Relaxed structures: I4/mmm HfH2(101) on P63/mmc Mo2GaC(0001)

10 cells of HfH2(101) on 12 of Mo2GaC(0001), with [1-5-1] along [11-20]; the film is strained by +2.3% and −1.0% in the plane and −0.4% along its normal. The learned potential PET-MAD placed the film on the substrate, for up to three pairs of terminations. DFT then relaxed up to 6 Å on each side of the interface, with the rest of the substrate held and the rest of the film rigid, and the same atoms of each slab alone.

The interface (24 C, 24 Ga, 80 H, 40 Hf and 48 Mo atoms), relaxed in r2SCAN+rVV10:
216
Lattice="-9.1384 0 0 3.0461 -10.5521 0 0 0 35.84" pbc="T T F"
Ga -6.09 -8.79 6.689
Ga -3.043 -8.79 6.689
Ga 0.003 -8.79 6.689
Ga -4.566 -6.152 6.689
Ga -1.52 -6.152 6.689
Ga 1.526 -6.152 6.689
Ga -6.09 -3.514 6.689
Ga -3.043 -3.514 6.689
Ga 0.003 -3.514 6.689
Ga -7.613 -0.876 6.689
Ga -4.566 -0.876 6.689
Ga -1.52 -0.876 6.689
Mo -4.567 -9.666 8.776
Mo -1.521 -9.666 8.776
Mo 1.526 -9.666 8.776
Mo -6.09 -7.029 8.776
Mo -3.044 -7.029 8.776
Mo 0.003 -7.029 8.776
Mo -7.613 -4.391 8.776
Mo -4.567 -4.391 8.776
Mo -1.521 -4.391 8.776
Mo -6.09 -1.753 8.776
Mo -3.044 -1.753 8.776
Mo 0.003 -1.753 8.776
C -6.092 -10.547 9.939
C -3.046 -10.547 9.939
C 0 -10.547 9.939
C -4.569 -7.909 9.939
C -1.523 -7.909 9.939
C 1.523 -7.909 9.939
C -6.092 -5.271 9.939
C -3.046 -5.271 9.939
C 0 -5.271 9.939
C -7.616 -2.633 9.939
C -4.569 -2.633 9.939
C -1.523 -2.633 9.939
Mo -6.09 -8.789 11.122
Mo -3.044 -8.789 11.122
Mo 0.002 -8.789 11.122
Mo -4.567 -6.151 11.122
Mo -1.521 -6.151 11.122
Mo 1.525 -6.151 11.122
Mo -6.09 -3.513 11.122
Mo -3.044 -3.513 11.122
Mo 0.002 -3.513 11.122
Mo -7.614 -0.875 11.122
Mo -4.567 -0.875 11.122
Mo -1.521 -0.875 11.122
Ga -4.569 -9.673 13.218
Ga -1.523 -9.673 13.218
Ga 1.523 -9.673 13.218
Ga -6.092 -7.035 13.218
Ga -3.046 -7.035 13.218
Ga 0 -7.035 13.218
Ga -7.615 -4.397 13.218
Ga -4.569 -4.397 13.218
Ga -1.523 -4.397 13.218
Ga -6.092 -1.759 13.218
Ga -3.046 -1.759 13.218
Ga 0 -1.759 13.218
Mo -6.07 -8.767 15.314
Mo 0.005 -8.762 15.317
Mo -3 -8.745 15.329
Mo -4.561 -6.18 15.336
Mo 1.49 -6.143 15.321
Mo -6.109 -3.563 15.275
Mo -3.05 -3.572 15.33
Mo -0.054 -3.491 15.308
Mo -4.52 -0.852 15.262
Mo -1.518 -0.906 15.302
Mo -7.639 -0.823 15.263
Mo -1.525 -6.137 15.357
C -4.569 -2.704 16.433
C -7.677 -2.584 16.414
C -6.073 -10.508 16.468
C -3.001 -10.479 16.466
C -4.56 -7.913 16.535
C 1.52 -7.924 16.488
C -6.138 -5.328 16.495
C -0.003 -5.23 16.537
C -1.538 -2.623 16.529
C -2.993 -0.02 16.455
C -1.479 -7.908 16.559
C -3.08 -5.284 16.567
Mo -6.077 -1.743 17.386
Mo 1.544 -9.693 17.63
Mo -7.629 -4.291 17.631
Mo -3.086 -1.791 17.638
Mo -4.52 -9.653 17.677
Mo -1.423 -9.691 17.671
Mo -6.139 -7.035 17.679
Mo -3.022 -7.048 17.729
Mo 0.039 -6.988 17.714
Mo -4.651 -4.455 17.701
Mo -1.545 -4.367 17.722
Mo 0 -1.676 17.674
H -4.046 -2.011 19.342
H -3.855 -10.494 19.426
H -0.605 -9.532 19.428
H -7.581 -3.425 19.389
H -0.814 -1.194 19.435
H 0.511 -6.477 19.477
H -5.009 -5.121 19.491
H -6.108 -8.428 19.565
H -2.83 -7.328 19.557
H -1.746 -4.272 19.559
Hf -6.231 -1.858 20.073
Hf -5.692 -10.305 20.206
Hf -2.454 -9.226 20.229
Hf 1.11 -8.226 20.192
Hf -4.728 -7.068 20.201
Hf -1.349 -6.114 20.245
Hf -7.005 -5.144 20.188
Hf -3.654 -3.795 20.237
Hf -0.305 -2.985 20.201
Hf -2.811 -0.66 20.197
H -0.869 -7.962 20.905
H -3.251 -5.72 20.913
H 0.17 -4.841 20.895
H -5.639 -3.657 20.881
H -2.195 -2.523 20.906
H -8.095 -1.603 20.898
H -4.821 -0.502 20.859
H 1.622 -10.001 20.988
H -4.324 -8.941 20.958
H -6.625 -6.94 20.975
H -6.166 -2.003 22.247
H -5.566 -10.444 22.27
H -2.242 -9.406 22.268
H 1.125 -8.327 22.264
H -4.671 -7.274 22.273
H -1.293 -6.231 22.269
H -7.079 -5.159 22.257
H -3.723 -4.099 22.27
H -0.346 -3.059 22.253
H -2.808 -0.939 22.259
Hf -0.802 -8.072 22.937
Hf -3.23 -5.945 22.945
Hf 0.137 -4.895 22.943
Hf -5.647 -3.817 22.944
Hf -2.289 -2.778 22.94
Hf -8.079 -1.73 22.948
Hf -4.748 -0.688 22.923
Hf 1.644 -10.146 22.969
Hf -4.158 -9.104 22.966
Hf -6.586 -6.975 22.97
H -0.279 -9.933 23.609
H -6.067 -8.856 23.612
H -2.712 -7.818 23.618
H 0.628 -6.767 23.611
H -5.139 -5.692 23.614
H -1.783 -4.656 23.618
H -7.564 -3.595 23.607
H -4.203 -2.539 23.612
H -0.858 -1.479 23.608
H -6.654 -0.424 23.603
H 1.711 -10.452 24.969
H -4.076 -9.397 24.969
H -0.725 -8.341 24.969
H -6.513 -7.286 24.969
H -3.162 -6.231 24.969
H 0.188 -5.176 24.969
H -5.599 -4.12 24.969
H -2.249 -3.065 24.969
H -8.036 -2.01 24.969
H -4.686 -0.955 24.969
Hf -0.209 -10.191 25.625
Hf -5.996 -9.135 25.625
Hf -2.646 -8.08 25.625
Hf 0.705 -7.025 25.625
Hf -5.082 -5.97 25.625
Hf -1.732 -4.915 25.625
Hf -7.519 -3.859 25.625
Hf -4.169 -2.804 25.625
Hf -0.818 -1.749 25.625
Hf -6.606 -0.694 25.625
H -2.119 -9.93 26.349
H 1.231 -8.875 26.349
H -4.556 -7.819 26.349
H -1.206 -6.764 26.349
H -6.993 -5.709 26.349
H -3.643 -4.654 26.349
H -0.292 -3.599 26.349
H -6.08 -2.544 26.349
H -2.729 -1.488 26.349
H -8.516 -0.433 26.349
H -0.147 -10.424 27.698
H -5.934 -9.369 27.698
H -2.583 -8.313 27.698
H 0.767 -7.258 27.698
H -5.02 -6.203 27.698
H -1.67 -5.148 27.698
H -7.457 -4.093 27.698
H -4.106 -3.037 27.698
H -0.756 -1.982 27.698
H -6.543 -0.927 27.698
Hf -2.056 -10.185 28.36
Hf 1.295 -9.13 28.36
Hf -4.493 -8.075 28.36
Hf -1.142 -7.019 28.36
Hf -6.93 -5.964 28.36
Hf -3.579 -4.909 28.36
Hf -0.228 -3.854 28.36
Hf -6.016 -2.799 28.36
Hf -2.665 -1.743 28.36
Hf -8.453 -0.688 28.36
H -3.974 -9.881 29.167
H -0.623 -8.826 29.167
H -6.411 -7.771 29.167
H -3.06 -6.716 29.167
H 0.29 -5.661 29.167
H -5.497 -4.605 29.167
H -2.147 -3.55 29.167
H -7.934 -2.495 29.167
H -4.583 -1.44 29.167
H -1.233 -0.384 29.167

The strained slab of I4/mmm HfH2(101) alone (80 H and 40 Hf atoms), relaxed in r2SCAN+rVV10:
120
Lattice="-9.1384 0 0 3.0461 -10.5521 0 0 0 23.04" pbc="T T F"
H -3.636 -10.26 6.66
H -0.285 -9.205 6.661
H -6.073 -8.149 6.66
H -2.722 -7.094 6.66
H 0.629 -6.039 6.661
H -5.159 -4.984 6.66
H -1.808 -3.929 6.661
H -7.596 -2.873 6.66
H -4.245 -1.818 6.66
H -0.894 -0.763 6.66
Hf -5.566 -9.942 7.511
Hf -2.215 -8.887 7.511
Hf 1.136 -7.832 7.511
Hf -4.652 -6.776 7.511
Hf -1.301 -5.721 7.511
Hf -7.089 -4.666 7.511
Hf -3.738 -3.611 7.511
Hf -0.387 -2.555 7.511
Hf -6.175 -1.5 7.511
Hf -2.824 -0.445 7.511
H 1.658 -9.704 8.11
H -4.129 -8.648 8.11
H -0.779 -7.594 8.111
H -6.566 -6.538 8.11
H -3.216 -5.483 8.111
H 0.135 -4.428 8.11
H -5.652 -3.372 8.11
H -2.302 -2.318 8.111
H -8.089 -1.262 8.11
H -4.738 -0.207 8.111
H -5.529 -10.216 9.473
H -2.178 -9.16 9.473
H 1.172 -8.105 9.473
H -4.615 -7.05 9.473
H -1.265 -5.995 9.473
H -7.052 -4.939 9.473
H -3.701 -3.884 9.472
H -0.351 -2.829 9.473
H -6.138 -1.774 9.473
H -2.788 -0.719 9.472
Hf 1.691 -9.983 10.182
Hf -4.097 -8.928 10.182
Hf -0.746 -7.873 10.182
Hf -6.534 -6.818 10.182
Hf -3.183 -5.762 10.182
Hf 0.168 -4.707 10.182
Hf -5.62 -3.652 10.182
Hf -2.269 -2.597 10.182
Hf -8.057 -1.542 10.182
Hf -4.706 -0.486 10.182
H -0.23 -9.734 10.843
H -6.018 -8.679 10.843
H -2.667 -7.623 10.843
H 0.684 -6.568 10.843
H -5.104 -5.513 10.843
H -1.753 -4.458 10.843
H -7.541 -3.403 10.843
H -4.19 -2.347 10.843
H -0.839 -1.292 10.843
H -6.627 -0.237 10.843
H 1.729 -10.273 12.196
H -4.059 -9.217 12.196
H -0.708 -8.162 12.196
H -6.495 -7.107 12.196
H -3.145 -6.052 12.196
H 0.206 -4.997 12.196
H -5.582 -3.941 12.196
H -2.231 -2.886 12.196
H -8.018 -1.831 12.196
H -4.668 -0.776 12.196
Hf -0.191 -10.011 12.851
Hf -5.978 -8.956 12.851
Hf -2.628 -7.901 12.851
Hf 0.723 -6.846 12.851
Hf -5.065 -5.791 12.851
Hf -1.714 -4.735 12.851
Hf -7.502 -3.68 12.851
Hf -4.151 -2.625 12.851
Hf -0.8 -1.57 12.851
Hf -6.588 -0.515 12.851
H -2.102 -9.751 13.576
H 1.249 -8.696 13.576
H -4.539 -7.64 13.576
H -1.188 -6.585 13.576
H -6.975 -5.53 13.576
H -3.625 -4.475 13.576
H -0.274 -3.42 13.576
H -6.062 -2.364 13.576
H -2.711 -1.309 13.576
H -8.499 -0.254 13.576
H -0.129 -10.245 14.925
H -5.916 -9.19 14.925
H -2.566 -8.134 14.925
H 0.785 -7.079 14.925
H -5.002 -6.024 14.925
H -1.652 -4.969 14.925
H -7.439 -3.913 14.925
H -4.089 -2.858 14.925
H -0.738 -1.803 14.925
H -6.526 -0.748 14.925
Hf -2.038 -10.006 15.587
Hf 1.313 -8.951 15.587
Hf -4.475 -7.895 15.587
Hf -1.124 -6.84 15.587
Hf -6.912 -5.785 15.587
Hf -3.561 -4.73 15.587
Hf -0.211 -3.675 15.587
Hf -5.998 -2.619 15.587
Hf -2.647 -1.564 15.587
Hf -8.435 -0.509 15.587
H -3.956 -9.702 16.393
H -0.606 -8.647 16.393
H -6.393 -7.592 16.393
H -3.042 -6.537 16.393
H 0.308 -5.481 16.393
H -5.479 -4.426 16.393
H -2.129 -3.371 16.393
H -7.916 -2.316 16.393
H -4.566 -1.26 16.393
H -1.215 -0.205 16.393
